Relaxed structures: Fm-3m MgO(100) on F-43m ZnSe(100)

4 cells of MgO(100) on 2 of ZnSe(100), with [01-1] along [001]; the film is strained by −4.6% and −4.6% in the plane and +2.9% along its normal. The learned potential PET-MAD placed the film on the substrate, for up to three pairs of terminations. DFT then relaxed up to 6 Å on each side of the interface, with the rest of the substrate held and the rest of the film rigid, and the same atoms of each slab alone.

The interface (36 Mg, 36 O, 14 Se and 14 Zn atoms), relaxed in r2SCAN+rVV10:
100
Lattice="3.9914 3.9914 0 -3.9914 3.9914 0 0 0 50.4" pbc="T T F"
Zn 1.99 2.002 6.521
Se -0.246 1.996 6.645
Se 0.238 5.988 6.64
Zn -0.005 3.993 8.108
Zn 3.988 3.991 8.107
Se -2 4.002 9.536
Se 1.991 3.98 9.536
Zn -1.996 1.996 10.948
Zn 1.996 1.996 10.948
Se 0 1.996 12.359
Se 0 5.987 12.359
Zn 0 0 13.77
Zn 0 3.991 13.77
Se -1.996 3.991 15.181
Se 1.996 3.991 15.181
Zn -1.996 1.996 16.593
Zn 1.996 1.996 16.593
Se 0 1.996 18.004
Se 0 5.987 18.004
Zn -3.989 3.991 19.415
Zn 0.003 3.991 19.399
Se -1.981 3.991 20.809
Se 1.986 3.991 20.81
Zn -1.992 1.996 22.219
Zn -1.991 5.986 22.218
Se 0.005 1.783 23.646
Se 0.005 6.199 23.647
Zn 0.009 3.991 24.323
O 0.014 3.988 26.363
Mg 0.014 1.951 26.562
Mg 0.014 6.025 26.566
O -1.981 1.992 26.714
Mg -2.006 3.988 26.732
Mg 2.035 3.988 26.731
O -1.982 5.984 26.714
O -3.977 3.988 26.756
Mg -1.981 1.992 28.829
Mg -3.977 3.988 28.841
Mg -1.981 5.984 28.829
O 0.015 2.01 28.863
O -1.962 3.988 28.851
Mg 0.015 3.988 28.949
O 1.992 3.988 28.851
O 0.015 5.966 28.861
O -1.981 1.992 31.026
Mg 0.015 1.988 31.021
O -3.976 3.988 31.016
Mg -1.985 3.988 31.03
O 0.015 3.988 31.038
Mg 2.015 3.988 31.03
O -1.98 5.984 31.026
Mg 0.015 5.988 31.021
Mg -1.98 1.992 33.188
O 0.016 1.992 33.188
Mg -3.976 3.988 33.188
O -1.98 3.988 33.188
Mg 0.016 3.988 33.188
O 2.011 3.988 33.188
Mg -1.98 5.984 33.188
O 0.016 5.984 33.188
O -1.98 1.992 35.342
Mg 0.016 1.992 35.342
O -3.976 3.988 35.342
Mg -1.98 3.988 35.342
O 0.016 3.988 35.342
Mg 2.011 3.988 35.342
O -1.98 5.984 35.342
Mg 0.016 5.984 35.342
Mg -1.98 1.992 37.496
O 0.016 1.992 37.496
Mg -3.976 3.988 37.496
O -1.98 3.988 37.496
Mg 0.016 3.988 37.496
O 2.011 3.988 37.496
Mg -1.98 5.984 37.496
O 0.016 5.984 37.496
O -1.981 1.991 39.632
O -3.977 3.987 39.632
O 0.015 3.987 39.632
O -1.981 5.982 39.632
Mg 0.015 1.991 39.653
Mg -1.981 3.986 39.653
Mg 2.011 3.986 39.653
Mg 0.015 5.982 39.653
Mg -1.981 1.99 41.802
O 0.014 1.99 41.782
Mg -3.977 3.985 41.802
O -1.982 3.985 41.782
Mg 0.014 3.985 41.802
O 2.01 3.985 41.782
Mg -1.981 5.981 41.802
O 0.014 5.981 41.782
O -1.982 1.989 43.957
Mg 0.014 1.988 43.95
O -3.977 3.984 43.957
Mg -1.982 3.984 43.95
O 0.014 3.984 43.957
Mg 2.01 3.984 43.95
O -1.982 5.98 43.957
Mg 0.014 5.98 43.95

The strained slab of Fm-3m MgO(100) alone (36 Mg and 36 O atoms), relaxed in r2SCAN+rVV10:
72
Lattice="3.9914 3.9914 0 -3.9914 3.9914 0 0 0 30.24" pbc="T T F"
O -1.977 1.993 6.45
O -3.973 3.988 6.45
O 0.019 3.988 6.45
O -1.977 5.984 6.45
Mg 0.019 1.993 6.485
Mg -1.977 3.988 6.485
Mg 2.014 3.988 6.485
Mg 0.019 5.984 6.485
Mg -1.977 1.993 8.633
O 0.019 1.993 8.639
Mg -3.973 3.988 8.633
O -1.977 3.988 8.639
Mg 0.019 3.988 8.633
O 2.015 3.988 8.639
Mg -1.977 5.984 8.633
O 0.019 5.984 8.639
O -1.977 1.993 10.802
Mg 0.019 1.993 10.802
O -3.973 3.989 10.802
Mg -1.977 3.989 10.802
O 0.019 3.989 10.802
Mg 2.015 3.989 10.802
O -1.977 5.984 10.802
Mg 0.019 5.984 10.802
Mg -1.977 1.993 12.966
O 0.019 1.993 12.966
Mg -3.972 3.989 12.966
O -1.977 3.989 12.966
Mg 0.019 3.989 12.966
O 2.015 3.989 12.966
Mg -1.977 5.985 12.966
O 0.019 5.984 12.966
O -1.977 1.993 15.12
Mg 0.019 1.993 15.12
O -3.972 3.989 15.12
Mg -1.977 3.989 15.12
O 0.019 3.989 15.12
Mg 2.015 3.989 15.12
O -1.977 5.985 15.12
Mg 0.019 5.984 15.12
Mg -1.977 1.993 17.274
O 0.019 1.993 17.274
Mg -3.972 3.989 17.274
O -1.977 3.989 17.274
Mg 0.019 3.989 17.274
O 2.015 3.989 17.274
Mg -1.977 5.985 17.274
O 0.019 5.984 17.274
O -1.978 1.992 19.41
Mg 0.018 1.992 19.432
O -3.973 3.988 19.41
Mg -1.977 3.987 19.432
O 0.018 3.988 19.41
Mg 2.014 3.987 19.432
O -1.978 5.983 19.41
Mg 0.018 5.983 19.432
Mg -1.978 1.991 21.58
O 0.017 1.991 21.56
Mg -3.974 3.986 21.58
O -1.978 3.986 21.56
Mg 0.018 3.986 21.58
O 2.013 3.986 21.56
Mg -1.978 5.982 21.58
O 0.017 5.982 21.56
O -1.978 1.99 23.736
Mg 0.018 1.989 23.729
O -3.974 3.985 23.736
Mg -1.978 3.985 23.729
O 0.018 3.985 23.736
Mg 2.013 3.985 23.729
O -1.978 5.981 23.736
Mg 0.018 5.981 23.729

The interface (36 Mg, 36 O, 14 Se and 14 Zn atoms), relaxed in r2SCAN+rVV10:
100
Lattice="3.9914 3.9914 0 -3.9914 3.9914 0 0 0 53.76" pbc="T T F"
Se -0.01 1.993 6.698
Zn -0.003 0.492 8.424
Zn 0 3.499 8.421
Se -1.997 3.993 9.742
Se 1.991 3.994 9.745
Zn -1.974 5.989 11.171
Zn 1.976 5.99 11.173
Se 0 1.996 12.578
Se 0 5.987 12.578
Zn 0 0 13.989
Zn 0 3.991 13.989
Se -1.996 3.991 15.4
Se 1.996 3.991 15.4
Zn -1.996 1.996 16.812
Zn 1.996 1.996 16.812
Se 0 1.996 18.223
Se 0 5.987 18.223
Zn 0 0 19.634
Zn 0 3.991 19.634
Se -1.994 4 21.044
Se 1.997 3.995 21.021
Zn 2.001 2.028 22.441
Zn 1.999 5.969 22.43
Se 0.001 1.994 23.848
Se 0.01 5.994 23.852
Zn -3.48 3.989 25.175
Zn -0.472 3.985 25.16
Se -1.965 4.072 26.885
O -0.324 3.929 29.838
O 3.663 3.928 29.822
Mg -0.328 1.933 29.874
O 1.667 1.935 29.857
Mg -2.324 3.927 29.875
Mg 1.669 3.928 29.89
Mg -0.328 5.924 29.874
O 1.667 5.92 29.854
O -0.327 1.932 32.028
Mg 1.669 1.932 32.025
O -2.323 3.928 32.028
Mg -0.328 3.929 32.028
O 1.67 3.929 32.031
Mg 3.665 3.929 32.03
O -0.327 5.925 32.028
Mg 1.669 5.925 32.026
Mg -0.327 1.933 34.195
O 1.669 1.933 34.193
Mg -2.322 3.929 34.195
O -0.327 3.929 34.192
Mg 1.669 3.929 34.195
O 3.665 3.929 34.193
Mg -0.327 5.924 34.195
O 1.669 5.924 34.193
O -0.327 1.933 36.36
Mg 1.669 1.933 36.36
O -2.322 3.929 36.36
Mg -0.327 3.929 36.36
O 1.669 3.929 36.36
Mg 3.665 3.929 36.36
O -0.327 5.924 36.36
Mg 1.669 5.924 36.36
Mg -0.327 1.933 38.514
O 1.669 1.933 38.514
Mg -2.322 3.929 38.514
O -0.327 3.929 38.514
Mg 1.669 3.929 38.514
O 3.665 3.929 38.514
Mg -0.327 5.924 38.514
O 1.669 5.924 38.514
O -0.327 1.933 40.668
Mg 1.669 1.933 40.668
O -2.322 3.929 40.668
Mg -0.327 3.929 40.668
O 1.669 3.929 40.668
Mg 3.665 3.929 40.668
O -0.327 5.924 40.668
Mg 1.669 5.924 40.668
Mg -0.327 1.931 42.826
O 1.668 1.932 42.804
Mg -2.323 3.927 42.826
O -0.328 3.927 42.804
Mg 1.668 3.927 42.826
O 3.664 3.927 42.804
Mg -0.327 5.923 42.826
O 1.668 5.923 42.804
O -0.328 1.93 44.954
Mg 1.668 1.93 44.974
O -2.324 3.926 44.954
Mg -0.328 3.926 44.974
O 1.667 3.926 44.954
Mg 3.663 3.926 44.974
O -0.328 5.922 44.954
Mg 1.668 5.922 44.974
Mg -0.328 1.929 47.122
O 1.668 1.929 47.13
Mg -2.324 3.925 47.122
O -0.328 3.925 47.13
Mg 1.668 3.925 47.122
O 3.663 3.925 47.13
Mg -0.328 5.921 47.122
O 1.668 5.921 47.13
